Relaxed structures from a DFT study of Al(C2H5)2Cp adsorbed on Al/Sc-terminated Al3Sc(111)

They can include metastable forms and reference structures, such as a clean host or a free molecule. Learned potentials proposed many of the starting structures, and made any amorphous part.

A slab (Al85C9H15Sc28), relaxed in rev-vdW-DF2 with the first 56 atoms held:
137
Lattice="15.3199 0 0 -7.66 13.2674 0 0 0 25" pbc="T T F"
Sc 0 0 6
Al 7.66 0 6
Al 2.736 0.948 6
Al 10.396 0.948 6
Sc 5.471 1.895 6
Al 13.131 1.895 6
Al 0.547 2.843 6
Al 8.207 2.843 6
Al 3.283 3.791 6
Sc 10.943 3.791 6
Al -1.641 4.738 6
Al 6.019 4.738 6
Sc 1.094 5.686 6
Al 8.754 5.686 6
Al -3.83 6.634 6
Al 3.83 6.634 6
Al -1.094 7.581 6
Sc 6.566 7.581 6
Al 1.641 8.529 6
Al 9.301 8.529 6
Sc -3.283 9.477 6
Al 4.377 9.477 6
Al -0.547 10.424 6
Al 7.113 10.424 6
Al -5.471 11.372 6
Sc 2.189 11.372 6
Al -2.736 12.32 6
Al 4.924 12.32 6
Al 6.019 0.316 8.364
Al 13.678 0.316 8.364
Al 1.094 1.264 8.364
Sc 8.754 1.264 8.364
Al 3.83 2.211 8.364
Al 11.49 2.211 8.364
Sc -1.094 3.159 8.364
Al 6.566 3.159 8.364
Al 1.641 4.107 8.364
Al 9.301 4.107 8.364
Sc 4.377 5.054 8.364
Al 12.037 5.054 8.364
Al -0.547 6.002 8.364
Al 7.113 6.002 8.364
Al 2.189 6.95 8.364
Sc 9.848 6.95 8.364
Al -2.736 7.897 8.364
Al 4.924 7.897 8.364
Sc 0 8.845 8.364
Al 7.66 8.845 8.364
Al -4.924 9.793 8.364
Al 2.736 9.793 8.364
Al -2.189 10.74 8.364
Sc 5.471 10.74 8.364
Al 0.547 11.688 8.364
Al 8.207 11.688 8.364
Sc -4.377 12.636 8.364
Al 3.283 12.636 8.364
Sc 12.053 0.622 10.695
Al 7.137 1.573 10.744
Sc 2.199 2.529 10.725
Sc -2.189 6.312 10.735
Al -4.373 8.222 10.724
Sc 3.272 8.215 10.725
Sc 8.753 10.122 10.717
Sc -1.084 12.019 10.746
Al 4.354 0.608 10.772
Al -0.548 1.613 10.772
Al 9.854 2.514 10.797
Al 4.922 3.506 10.766
Al 12.589 3.457 10.77
Al -0.005 4.394 10.761
Sc 7.677 4.429 10.775
Al 2.778 5.364 10.777
Al 10.395 5.417 10.828
Al 5.461 6.318 10.778
Al 0.532 7.299 10.78
Al 8.204 7.296 10.756
Al -1.609 9.161 10.784
Al 5.999 9.193 10.779
Al 1.069 10.088 10.778
Al 3.863 11.045 10.775
Al -3.829 11.089 10.768
Al 6.546 11.982 10.779
Al -5.984 12.954 10.777
Al 1.642 12.979 10.768
Sc 5.476 1.888 13.042
Sc 0.003 0.008 13.067
Al 10.414 0.879 13.139
Al -1.536 4.662 13.116
Sc 1.103 5.682 13.061
Al 9.31 8.566 13.064
Sc -3.283 9.486 13.072
Sc 2.185 11.36 13.06
Al 13.169 1.9 13.182
Al 8.224 2.788 13.219
Sc 10.913 3.822 13.213
Al 5.944 4.728 13.17
Al 8.667 5.756 13.178
Al -3.79 6.647 13.189
Al 3.799 6.598 13.213
Sc 6.529 7.614 13.16
Al 4.376 9.525 13.235
Al -5.465 11.412 13.222
Al 7.696 0.047 13.269
Al 2.752 0.933 13.27
Al 0.552 2.838 13.263
Al 3.291 3.799 13.276
Al -1.093 7.601 13.273
Al 1.616 8.529 13.276
Al -0.549 10.415 13.283
Al 7.093 10.46 13.268
Al -2.756 12.323 13.28
Al 4.926 12.31 13.262
C 9.256 3.752 15.059
C 9.421 5.295 15.146
C 10.951 5.463 15.105
H 5.73 7.414 15.227
Al 8.523 7.461 15.326
H 8.344 3.359 15.53
C 10.524 3.206 15.563
C 11.502 4.189 15.577
H 11.361 6.357 15.594
H -3.679 8.507 15.806
H 10.658 2.178 15.896
H 12.528 4.049 15.914
C 6.603 7.27 15.914
H -4.696 9.961 15.934
H 6.403 5.091 16.089
H 9.037 5.562 16.167
C -4.403 9.036 16.458
H 6.521 8.156 16.574
C 6.322 5.992 16.721
C 9.693 8.172 16.785
H 5.306 5.991 17.15
H 9.996 7.315 17.417
H 8.999 8.762 17.413
H -3.847 9.337 17.361
H 7.029 5.876 17.558

A slab (Al85C9H15Sc28), relaxed in rev-vdW-DF2 with the first 56 atoms held:
137
Lattice="15.3199 0 0 -7.66 13.2674 0 0 0 25" pbc="T T F"
Sc 0 0 6
Al 7.66 0 6
Al 2.736 0.948 6
Al 10.396 0.948 6
Sc 5.471 1.895 6
Al 13.131 1.895 6
Al 0.547 2.843 6
Al 8.207 2.843 6
Al 3.283 3.791 6
Sc 10.943 3.791 6
Al -1.641 4.738 6
Al 6.019 4.738 6
Sc 1.094 5.686 6
Al 8.754 5.686 6
Al -3.83 6.634 6
Al 3.83 6.634 6
Al -1.094 7.581 6
Sc 6.566 7.581 6
Al 1.641 8.529 6
Al 9.301 8.529 6
Sc -3.283 9.477 6
Al 4.377 9.477 6
Al -0.547 10.424 6
Al 7.113 10.424 6
Al -5.471 11.372 6
Sc 2.189 11.372 6
Al -2.736 12.32 6
Al 4.924 12.32 6
Al 6.019 0.316 8.364
Al 13.678 0.316 8.364
Al 1.094 1.264 8.364
Sc 8.754 1.264 8.364
Al 3.83 2.211 8.364
Al 11.49 2.211 8.364
Sc -1.094 3.159 8.364
Al 6.566 3.159 8.364
Al 1.641 4.107 8.364
Al 9.301 4.107 8.364
Sc 4.377 5.054 8.364
Al 12.037 5.054 8.364
Al -0.547 6.002 8.364
Al 7.113 6.002 8.364
Al 2.189 6.95 8.364
Sc 9.848 6.95 8.364
Al -2.736 7.897 8.364
Al 4.924 7.897 8.364
Sc 0 8.845 8.364
Al 7.66 8.845 8.364
Al -4.924 9.793 8.364
Al 2.736 9.793 8.364
Al -2.189 10.74 8.364
Sc 5.471 10.74 8.364
Al 0.547 11.688 8.364
Al 8.207 11.688 8.364
Sc -4.377 12.636 8.364
Al 3.283 12.636 8.364
Sc 12.029 0.634 10.72
Sc 2.194 2.543 10.709
Sc 7.664 4.426 10.725
Sc -2.182 6.309 10.715
Sc 3.288 8.217 10.717
Sc 8.751 10.106 10.698
Al 4.352 0.635 10.752
Al -0.547 1.584 10.8
Al 7.147 1.577 10.779
Al 9.827 2.508 10.782
Al 4.921 3.519 10.764
Al 12.622 3.464 10.781
Al -0.018 4.397 10.78
Al 2.773 5.375 10.777
Al 10.389 5.41 10.784
Al 5.457 6.3 10.776
Al 0.538 7.304 10.78
Al 8.244 7.258 10.772
Al -4.373 8.204 10.803
Al -1.632 9.148 10.791
Al 6.006 9.183 10.755
Al 1.081 10.091 10.763
Al -3.836 11.062 10.781
Al 3.869 11.053 10.787
Sc -1.118 12.006 10.778
Al 6.551 11.998 10.807
Al -5.997 12.958 10.803
Al 1.624 12.983 10.781
Sc 5.48 1.924 13.043
Sc 10.946 3.8 13.068
Sc 1.104 5.692 13.065
Sc 6.57 7.592 13.06
Al -0.451 10.354 13.124
Al -5.473 11.402 13.106
Sc 2.199 11.379 13.071
Sc 0.012 0.006 13.222
Al 2.768 0.987 13.194
Al 13.128 1.938 13.22
Al 0.541 2.881 13.217
Al 11.478 6.633 13.245
Al -1.062 7.578 13.227
Al 9.296 8.505 13.161
Sc -3.277 9.507 13.249
Al 7.081 10.432 13.184
Al 7.67 0.042 13.274
Al 10.377 0.964 13.266
Al 8.217 2.84 13.264
Al 3.304 3.829 13.253
Al -1.629 4.725 13.263
Al 6.009 4.761 13.268
Al 8.772 5.715 13.266
Al 3.847 6.625 13.257
Al 1.652 8.525 13.263
Al 4.392 9.499 13.259
Al 4.918 12.305 13.253
Al -2.814 12.412 13.283
H -0.403 0.788 15.238
Al 8.485 11.543 15.481
H -1.6 11.668 15.535
H -2.479 9.105 15.568
C -2.645 11.365 15.648
C -3.104 9.995 15.718
C 0.119 0.121 15.974
H 1.945 1.327 16.153
H 7.844 9.112 16.218
C -3.66 12.18 16.19
C -4.389 9.993 16.257
H 6.482 10.22 16.27
H -3.59 13.254 16.353
H -4.989 9.11 16.472
C 7.549 10.125 16.547
C -4.769 11.358 16.527
H 6.928 13.092 16.619
C 1.077 1.029 16.764
H 0.581 1.956 17.097
H -5.473 11.639 17.32
H 1.466 0.529 17.665
C 7.693 10.251 18.073
H 8.72 10.044 18.411
H 7.429 11.261 18.429
H 7.037 9.545 18.608

A slab (Al85C9H15Sc28), relaxed in rev-vdW-DF2 with the first 56 atoms held:
137
Lattice="15.3199 0 0 -7.66 13.2674 0 0 0 25" pbc="T T F"
Sc 0 0 6
Al 7.66 0 6
Al 2.736 0.948 6
Al 10.396 0.948 6
Sc 5.471 1.895 6
Al 13.131 1.895 6
Al 0.547 2.843 6
Al 8.207 2.843 6
Al 3.283 3.791 6
Sc 10.943 3.791 6
Al -1.641 4.738 6
Al 6.019 4.738 6
Sc 1.094 5.686 6
Al 8.754 5.686 6
Al -3.83 6.634 6
Al 3.83 6.634 6
Al -1.094 7.581 6
Sc 6.566 7.581 6
Al 1.641 8.529 6
Al 9.301 8.529 6
Sc -3.283 9.477 6
Al 4.377 9.477 6
Al -0.547 10.424 6
Al 7.113 10.424 6
Al -5.471 11.372 6
Sc 2.189 11.372 6
Al -2.736 12.32 6
Al 4.924 12.32 6
Al 6.019 0.316 8.364
Al 13.678 0.316 8.364
Al 1.094 1.264 8.364
Sc 8.754 1.264 8.364
Al 3.83 2.211 8.364
Al 11.49 2.211 8.364
Sc -1.094 3.159 8.364
Al 6.566 3.159 8.364
Al 1.641 4.107 8.364
Al 9.301 4.107 8.364
Sc 4.377 5.054 8.364
Al 12.037 5.054 8.364
Al -0.547 6.002 8.364
Al 7.113 6.002 8.364
Al 2.189 6.95 8.364
Sc 9.848 6.95 8.364
Al -2.736 7.897 8.364
Al 4.924 7.897 8.364
Sc 0 8.845 8.364
Al 7.66 8.845 8.364
Al -4.924 9.793 8.364
Al 2.736 9.793 8.364
Al -2.189 10.74 8.364
Sc 5.471 10.74 8.364
Al 0.547 11.688 8.364
Al 8.207 11.688 8.364
Sc -4.377 12.636 8.364
Al 3.283 12.636 8.364
Sc 12.041 0.625 10.713
Sc 2.195 2.535 10.72
Sc 7.673 4.426 10.737
Sc -2.185 6.317 10.729
Sc 3.28 8.215 10.723
Sc 8.755 10.121 10.704
Sc -1.091 12.004 10.72
Al 4.357 0.61 10.78
Al -0.556 1.616 10.779
Al 7.146 1.569 10.765
Al 9.854 2.518 10.787
Al 4.919 3.512 10.78
Al 12.599 3.465 10.796
Al -0.013 4.399 10.771
Al 2.78 5.368 10.785
Al 10.403 5.391 10.784
Al 5.469 6.314 10.81
Al 0.536 7.3 10.78
Al 8.239 7.266 10.791
Al -4.377 8.199 10.758
Al -1.608 9.161 10.8
Al 6.014 9.174 10.801
Al 1.073 10.088 10.78
Al 3.868 11.045 10.78
Al -3.828 11.079 10.769
Al 6.542 11.977 10.781
Al -5.989 12.96 10.768
Al 1.631 12.983 10.777
Sc -0.003 0.011 13.066
Sc 5.467 1.893 13.062
Al 8.178 2.757 13.136
Sc 1.099 5.69 13.066
Al 9.305 8.559 13.086
Sc -3.297 9.498 13.123
Sc 2.186 11.365 13.067
Al 10.371 0.915 13.199
Al 13.157 1.904 13.227
Sc 10.927 3.803 13.244
Al -1.588 4.701 13.166
Al 5.994 4.729 13.246
Al 8.765 5.72 13.18
Al 3.828 6.608 13.24
Al 11.462 6.679 13.188
Sc 6.6 7.586 13.218
Al 4.387 9.512 13.235
Al -5.475 11.447 13.16
Al 7.666 0.002 13.265
Al 2.742 0.944 13.262
Al 0.541 2.849 13.26
Al 3.295 3.814 13.271
Al -1.089 7.605 13.28
Al 1.623 8.534 13.262
Al -0.549 10.41 13.273
Al 7.095 10.459 13.251
Al -2.754 12.341 13.252
Al 4.925 12.305 13.263
H 5.87 7.775 15.271
H -4.295 10.125 15.279
H 10.812 2.822 15.484
Al 8.655 7.524 15.499
C 10.618 3.874 15.736
H 8.405 3.889 15.933
H -3.593 8.575 15.868
C 9.354 4.42 15.988
C 6.68 7.526 16.008
H -2.629 4.694 16.057
C 11.613 4.845 16.088
C -4.258 9.415 16.137
H 6.297 5.372 16.222
C 9.537 5.757 16.511
C 9.641 8.971 16.503
H 8.974 9.853 16.499
C 10.96 5.965 16.595
H 6.641 8.429 16.649
C 6.181 6.306 16.798
H -3.756 9.979 16.942
H -3.873 6.841 17.017
H 5.112 6.392 17.056
H 8.864 6.112 17.304
H 9.638 8.607 17.55
H 6.73 6.181 17.745

A slab (Al85C9H15Sc28), relaxed in rev-vdW-DF2 with the first 56 atoms held:
137
Lattice="15.3199 0 0 -7.66 13.2674 0 0 0 25" pbc="T T F"
Sc 0 0 6
Al 7.66 0 6
Al 2.736 0.948 6
Al 10.396 0.948 6
Sc 5.471 1.895 6
Al 13.131 1.895 6
Al 0.547 2.843 6
Al 8.207 2.843 6
Al 3.283 3.791 6
Sc 10.943 3.791 6
Al -1.641 4.738 6
Al 6.019 4.738 6
Sc 1.094 5.686 6
Al 8.754 5.686 6
Al -3.83 6.634 6
Al 3.83 6.634 6
Al -1.094 7.581 6
Sc 6.566 7.581 6
Al 1.641 8.529 6
Al 9.301 8.529 6
Sc -3.283 9.477 6
Al 4.377 9.477 6
Al -0.547 10.424 6
Al 7.113 10.424 6
Al -5.471 11.372 6
Sc 2.189 11.372 6
Al -2.736 12.32 6
Al 4.924 12.32 6
Al 6.019 0.316 8.364
Al 13.678 0.316 8.364
Al 1.094 1.264 8.364
Sc 8.754 1.264 8.364
Al 3.83 2.211 8.364
Al 11.49 2.211 8.364
Sc -1.094 3.159 8.364
Al 6.566 3.159 8.364
Al 1.641 4.107 8.364
Al 9.301 4.107 8.364
Sc 4.377 5.054 8.364
Al 12.037 5.054 8.364
Al -0.547 6.002 8.364
Al 7.113 6.002 8.364
Al 2.189 6.95 8.364
Sc 9.848 6.95 8.364
Al -2.736 7.897 8.364
Al 4.924 7.897 8.364
Sc 0 8.845 8.364
Al 7.66 8.845 8.364
Al -4.924 9.793 8.364
Al 2.736 9.793 8.364
Al -2.189 10.74 8.364
Sc 5.471 10.74 8.364
Al 0.547 11.688 8.364
Al 8.207 11.688 8.364
Sc -4.377 12.636 8.364
Al 3.283 12.636 8.364
Sc 12.04 0.632 10.728
Sc 2.188 2.538 10.716
Sc 7.666 4.426 10.719
Sc -2.184 6.316 10.715
Sc 3.289 8.215 10.721
Sc 8.762 10.111 10.741
Sc -1.102 12.004 10.741
Al -5.995 12.945 10.748
Al 4.355 0.619 10.795
Al -0.557 1.608 10.763
Al 7.129 1.58 10.796
Al 9.83 2.504 10.781
Al 4.924 3.494 10.792
Al 12.619 3.47 10.78
Al -0.018 4.403 10.777
Al 2.776 5.367 10.783
Al 10.39 5.41 10.781
Al 5.454 6.295 10.777
Al 0.54 7.3 10.779
Al 8.244 7.26 10.769
Al -4.373 8.203 10.796
Al -1.629 9.155 10.79
Al 6.011 9.19 10.777
Al 1.084 10.084 10.766
Al -3.838 11.069 10.782
Al 3.863 11.052 10.778
Al 6.542 11.979 10.778
Al 1.631 12.988 10.78
Sc 15.308 0.014 13.049
Al 2.699 0.974 13.141
Sc 10.953 3.795 13.068
Sc 1.101 5.688 13.068
Sc 6.569 7.585 13.064
Al -0.466 10.383 13.146
Sc 2.207 11.372 13.064
Al 7.705 0.012 13.234
Sc 5.472 1.893 13.193
Al 8.254 2.824 13.205
Al 0.517 2.862 13.236
Al 3.296 3.836 13.249
Al 5.997 4.774 13.218
Al 11.477 6.63 13.236
Al -1.054 7.583 13.215
Al 9.292 8.461 13.158
Sc -3.273 9.511 13.243
Al -5.476 11.453 13.214
Al -2.759 12.359 13.185
Al 10.391 0.956 13.273
Al 13.145 1.921 13.265
Al -1.633 4.726 13.259
Al 8.767 5.694 13.265
Al 3.842 6.625 13.262
Al 1.645 8.528 13.263
Al 4.4 9.499 13.265
Al 7.103 10.443 13.278
Al 4.937 12.305 13.264
H 6.171 2.47 15.175
Al 3.987 0.716 15.507
H -2.66 8.856 15.54
C -3.132 9.828 15.737
C 5.62 1.854 15.935
H -5.313 9.294 15.93
C -4.529 10.048 15.984
C -2.443 11.015 16.012
H -1.361 11.137 16.023
H 7.161 0.313 16.209
H 2.248 2.426 16.219
H 1.497 0.84 16.312
H 5.144 2.65 16.54
C -4.686 11.352 16.453
C -3.401 12.003 16.457
C 2.421 1.389 16.566
C 6.704 1.148 16.765
H -5.623 11.798 16.782
H 7.521 1.835 17.044
H -3.113 12.682 17.275
H 6.297 0.736 17.703
C 2.645 1.382 18.087
H 3.557 1.933 18.369
H 2.746 0.36 18.486
H 1.809 1.853 18.631
